Relaxed structures: I4/mmm In(110) on Fd-3m LaRu2(111)

12 cells of In(110) on 5 of LaRu2(111), with [001] along [1-21]; the film is strained by −0.7% and −3.5% in the plane and +4.7% along its normal. The learned potential PET-MAD placed the film on the substrate, for up to three pairs of terminations. DFT then relaxed up to 6 Å on each side of the interface, with the rest of the substrate held and the rest of the film rigid, and the same atoms of each slab alone.

The interface (In60La30Ru60), relaxed in r2SCAN+rVV10:
150
Lattice="0 9.3785 0 -13.5366 -4.6892 0 0 0 38.4" pbc="T T F"
La -10.833 -0.004 7.106
La -5.418 -0.004 7.106
La -8.126 4.685 7.106
La -2.711 4.685 7.106
La -0.004 9.374 7.106
Ru -12.165 -2.367 8.614
Ru -9.482 -2.356 8.618
Ru -8.127 0.001 8.617
Ru -2.713 0.001 8.617
Ru -12.189 2.333 8.618
Ru -9.457 2.322 8.614
Ru -6.774 2.333 8.618
Ru -4.043 2.322 8.614
Ru -1.36 2.333 8.618
Ru -10.835 4.69 8.617
Ru -5.42 4.69 8.617
Ru -0.005 4.69 8.617
Ru -6.75 7.011 8.614
Ru -4.067 7.022 8.618
Ru -1.336 7.011 8.614
La -10.841 -0.005 10.36
La -5.427 -0.005 10.36
La -0.012 -0.005 10.36
La -8.134 4.685 10.36
La -2.719 4.685 10.36
Ru -8.133 -1.567 10.801
Ru -10.841 3.122 10.801
Ru -5.426 3.122 10.801
Ru -0.011 3.122 10.801
Ru -2.719 7.812 10.801
La -10.836 -3.129 11.438
La -8.129 1.561 11.438
La -2.714 1.561 11.438
La -5.422 6.25 11.438
La -0.007 6.25 11.438
Ru -12.183 -0.781 13.076
Ru -9.476 -0.781 13.076
Ru -6.768 -0.782 13.076
Ru -4.061 -0.781 13.076
Ru -10.829 1.563 13.076
Ru -5.415 1.563 13.076
Ru 0 1.563 13.076
Ru -12.183 3.908 13.076
Ru -9.476 3.908 13.076
Ru -6.768 3.908 13.076
Ru -4.061 3.908 13.076
Ru -1.354 3.908 13.076
Ru -8.122 6.252 13.076
Ru -2.707 6.252 13.076
Ru -1.354 8.597 13.076
La -10.826 -3.231 14.648
La -8.1 1.511 14.709
La -2.716 1.501 14.722
La -5.397 6.186 14.718
La -0.007 6.199 14.708
Ru -10.824 -0.154 15.21
Ru -8.078 4.576 15.212
Ru -0.024 9.264 15.215
Ru -5.393 -0.115 15.27
Ru -2.717 4.582 15.271
La -8.113 -1.686 15.804
La -0.004 3 15.814
La -10.819 2.982 15.875
La -5.337 3.01 15.887
La -2.767 7.698 15.876
Ru -10.823 -1.603 17.287
Ru -12.22 0.806 17.41
Ru -9.418 0.818 17.416
Ru -12.03 -4.076 17.539
Ru -5.538 -1.312 17.538
Ru -8.018 3.341 17.529
Ru -9.592 5.299 17.514
Ru -0.07 8.039 17.522
Ru -6.865 0.846 17.585
Ru -1.458 0.785 17.592
Ru -2.562 3.38 17.551
Ru -6.639 5.473 17.581
Ru -1.227 5.539 17.586
Ru -3.965 0.809 17.67
Ru -4.137 5.489 17.667
La -8.666 -1.379 19.135
La -12.952 -1.374 19.158
La -5.182 3.239 19.394
La -2.918 7.93 19.364
La -10.812 2.456 19.513
Ru -10.816 -3.623 19.737
Ru -7.848 1.933 19.695
Ru -2.162 1.898 19.681
Ru -5.915 6.576 19.673
Ru -0.23 6.614 19.686
In -13.428 -4.601 19.97
In -5.828 -0.005 20.049
In -2.276 4.7 20.043
In -8.211 4.785 19.953
In -10.784 -1.752 21.771
In -3.623 1.059 21.822
In -4.452 5.79 21.846
In -7.289 -2.217 21.994
In -8.818 0.528 21.958
In -12.756 0.558 21.953
In -0.843 2.522 22.026
In -1.028 7.603 22.14
In -7.145 2.956 22.168
In -10.827 4.611 22.199
In -6.217 0.437 23.787
In -4.621 3.402 23.811
In -1.812 5.104 23.801
In -3.536 8.05 23.796
In -10.812 1.341 24.103
In -12.971 3.987 24.314
In -8.757 4.003 24.357
In -10.948 -2.711 24.488
In -1.954 1.609 24.485
In -6.315 6.301 24.491
In -13.178 -2.951 26.578
In -8.666 -2.951 26.578
In -10.922 -0.607 26.578
In -6.41 -0.607 26.578
In -1.897 -0.607 26.578
In -13.178 1.738 26.578
In -8.666 1.738 26.578
In -4.153 1.738 26.578
In -10.922 4.083 26.578
In -6.41 4.083 26.578
In -1.897 4.083 26.578
In -4.153 6.427 26.578
In -10.922 -2.957 28.979
In -13.178 -0.612 28.979
In -8.666 -0.612 28.979
In -4.154 -0.612 28.979
In -10.922 1.732 28.979
In -6.41 1.732 28.979
In -1.898 1.732 28.979
In -13.178 4.077 28.979
In -8.666 4.077 28.979
In -4.154 4.077 28.979
In -6.41 6.421 28.979
In -1.898 6.422 28.979
In -13.178 -2.952 31.395
In -8.666 -2.952 31.395
In -10.922 -0.608 31.395
In -6.409 -0.608 31.395
In -1.897 -0.608 31.395
In -13.178 1.737 31.395
In -8.666 1.737 31.395
In -4.153 1.737 31.395
In -10.922 4.081 31.395
In -6.409 4.081 31.395
In -1.897 4.081 31.395
In -4.153 6.426 31.395

The strained slab of I4/mmm In(110) alone (In60), relaxed in r2SCAN+rVV10:
60
Lattice="0 9.3785 0 -13.5366 -4.6892 0 0 0 23.04" pbc="T T F"
In -13.084 -3.034 6.709
In -10.813 -0.705 6.714
In -6.306 -0.699 6.713
In -13.067 1.635 6.701
In -4.049 1.645 6.724
In -8.567 1.655 6.716
In -10.823 3.998 6.718
In -6.302 3.984 6.717
In -1.811 3.997 6.714
In -8.56 6.336 6.717
In -4.059 6.341 6.713
In -1.791 8.674 6.711
In -10.825 -3.057 9.132
In -13.074 -0.706 9.126
In -8.571 -0.703 9.131
In -4.044 -0.707 9.135
In -10.824 1.642 9.129
In -6.311 1.628 9.132
In -1.791 1.643 9.129
In -13.083 3.978 9.127
In -8.561 3.983 9.136
In -4.056 3.984 9.142
In -6.309 6.33 9.132
In -1.792 6.322 9.123
In -13.07 -3.038 11.522
In -10.814 -0.693 11.522
In -6.302 -0.693 11.522
In -13.07 1.651 11.522
In -8.558 1.651 11.522
In -4.045 1.651 11.522
In -10.814 3.996 11.522
In -6.302 3.996 11.522
In -1.789 3.996 11.522
In -8.558 6.341 11.522
In -4.045 6.341 11.522
In -1.789 8.685 11.522
In -10.814 -3.043 13.923
In -13.07 -0.699 13.923
In -8.558 -0.699 13.923
In -4.046 -0.699 13.923
In -10.814 1.646 13.923
In -6.302 1.646 13.923
In -1.79 1.646 13.923
In -13.07 3.99 13.923
In -8.558 3.99 13.923
In -4.046 3.99 13.923
In -6.302 6.335 13.923
In -1.79 6.335 13.923
In -13.07 -3.039 16.339
In -10.814 -0.694 16.339
In -6.302 -0.694 16.339
In -13.07 1.65 16.339
In -8.558 1.65 16.339
In -4.045 1.65 16.339
In -10.814 3.995 16.339
In -6.302 3.995 16.339
In -1.789 3.995 16.339
In -8.558 6.34 16.339
In -4.045 6.34 16.339
In -1.789 8.684 16.339

The interface (In60La30Ru60), relaxed in r2SCAN+rVV10:
150
Lattice="0 9.3785 0 -13.5366 -4.6892 0 0 0 38.4" pbc="T T F"
La -10.825 -3.131 7.543
La -13.532 1.558 7.543
La -8.118 1.558 7.543
La -2.703 1.558 7.543
La -5.41 6.247 7.543
Ru -13.515 -1.574 7.57
Ru -8.101 -1.575 7.57
Ru -10.808 3.115 7.57
Ru -5.393 3.115 7.57
Ru -2.686 7.804 7.57
Ru -12.083 -0.725 9.324
Ru -9.56 -0.737 9.323
Ru -6.669 -0.725 9.324
Ru -4.145 -0.737 9.323
Ru -10.833 1.444 9.317
Ru -5.418 1.444 9.317
Ru -0.003 1.444 9.317
Ru -12.267 3.952 9.323
Ru -9.376 3.965 9.324
Ru -6.852 3.952 9.323
Ru -3.961 3.965 9.324
Ru -1.438 3.952 9.323
Ru -8.125 6.133 9.317
Ru -2.711 6.133 9.317
Ru -1.254 8.654 9.324
La -10.832 -3.129 10.999
La -8.124 1.56 10.999
La -2.71 1.56 10.999
La -5.417 6.25 10.999
La -0.002 6.25 10.999
Ru -10.829 -0.007 11.695
Ru -5.415 -0.007 11.695
Ru -8.122 4.682 11.695
Ru -2.707 4.682 11.695
Ru 0 9.372 11.695
La -8.123 -1.569 12.088
La -10.831 3.12 12.088
La -5.416 3.12 12.088
La -0.001 3.12 12.088
La -2.709 7.81 12.088
Ru -12.183 -3.908 13.812
Ru -10.829 -1.563 13.812
Ru -5.415 -1.563 13.812
Ru -12.183 0.781 13.812
Ru -9.476 0.781 13.812
Ru -6.768 0.781 13.812
Ru -4.061 0.781 13.812
Ru -1.354 0.781 13.812
Ru -8.122 3.126 13.812
Ru -2.707 3.126 13.812
Ru -9.476 5.471 13.812
Ru -6.768 5.471 13.812
Ru -4.061 5.471 13.812
Ru -1.354 5.471 13.812
Ru 0 7.815 13.812
La -13.531 -1.549 15.358
La -8.12 -1.548 15.356
La -10.824 3.141 15.359
La -5.412 3.14 15.363
La -2.708 7.824 15.354
Ru -10.822 -3.107 16.174
Ru -13.529 1.587 16.194
Ru -8.126 1.596 16.185
Ru -2.704 1.584 16.179
Ru -5.41 6.265 16.184
La -13.53 -4.672 16.519
La -10.815 0.022 16.535
La -5.414 0.022 16.513
La -8.111 4.71 16.526
La -2.703 4.7 16.546
Ru -12.191 -2.306 18.229
Ru -9.442 -2.304 18.222
Ru -6.789 -2.31 18.239
Ru -13.524 -0.027 18.241
Ru -8.112 -0.016 18.236
Ru -2.7 -0.034 18.215
Ru -6.715 2.386 18.241
Ru -1.316 2.382 18.233
Ru -10.825 4.656 18.238
Ru -4.023 7.058 18.219
Ru -1.379 7.051 18.237
Ru -12.131 2.373 18.253
Ru -9.493 2.384 18.261
Ru -4.075 2.389 18.252
Ru -5.383 4.665 18.268
La -13.528 -4.668 19.778
La -10.795 0.031 19.838
La -5.404 0.024 19.769
La -8.113 4.707 19.774
La -2.686 4.692 19.884
In -13.521 1.6 20.542
In -2.705 1.56 20.548
In -10.797 -3.109 20.56
In -13.485 -1.536 20.637
In -8.103 -1.53 20.635
In -8.092 1.594 20.568
In -5.403 6.287 20.577
In -2.69 7.814 20.627
In -5.42 3.131 20.731
In -10.817 3.153 20.723
In -1.928 0.055 23.196
In -4.799 1.051 23.249
In -6.941 4.893 23.168
In -6.092 -1.622 23.274
In -1.439 2.962 23.272
In -12.669 3.979 23.337
In -9.871 5.035 23.296
In -11.914 -1.894 23.442
In -9.013 -0.987 23.423
In -10.762 1.485 23.369
In -0.23 5.687 23.447
In -4.167 3.98 23.5
In -3.138 6.734 23.495
In -7.686 1.98 23.567
In -9.5 -2.253 26.16
In -11.757 0.092 26.16
In -7.244 0.092 26.16
In -2.732 0.092 26.16
In -9.5 2.436 26.16
In -4.988 2.436 26.16
In -0.476 2.436 26.16
In -11.757 4.781 26.16
In -7.244 4.781 26.16
In -2.732 4.781 26.16
In -4.988 7.126 26.16
In -0.476 7.126 26.16
In -11.757 -2.259 28.561
In -7.245 -2.259 28.561
In -9.501 0.086 28.561
In -4.989 0.086 28.561
In -0.476 0.086 28.561
In -11.757 2.431 28.561
In -7.245 2.431 28.561
In -2.732 2.431 28.561
In -9.501 4.775 28.561
In -4.989 4.775 28.561
In -0.476 4.775 28.561
In -2.732 7.12 28.561
In -9.5 -2.254 30.977
In -11.756 0.091 30.977
In -7.244 0.091 30.977
In -2.732 0.091 30.977
In -9.5 2.435 30.977
In -4.988 2.435 30.977
In -0.476 2.435 30.977
In -11.756 4.78 30.977
In -7.244 4.78 30.977
In -2.732 4.78 30.977
In -4.988 7.124 30.977
In -0.476 7.124 30.977
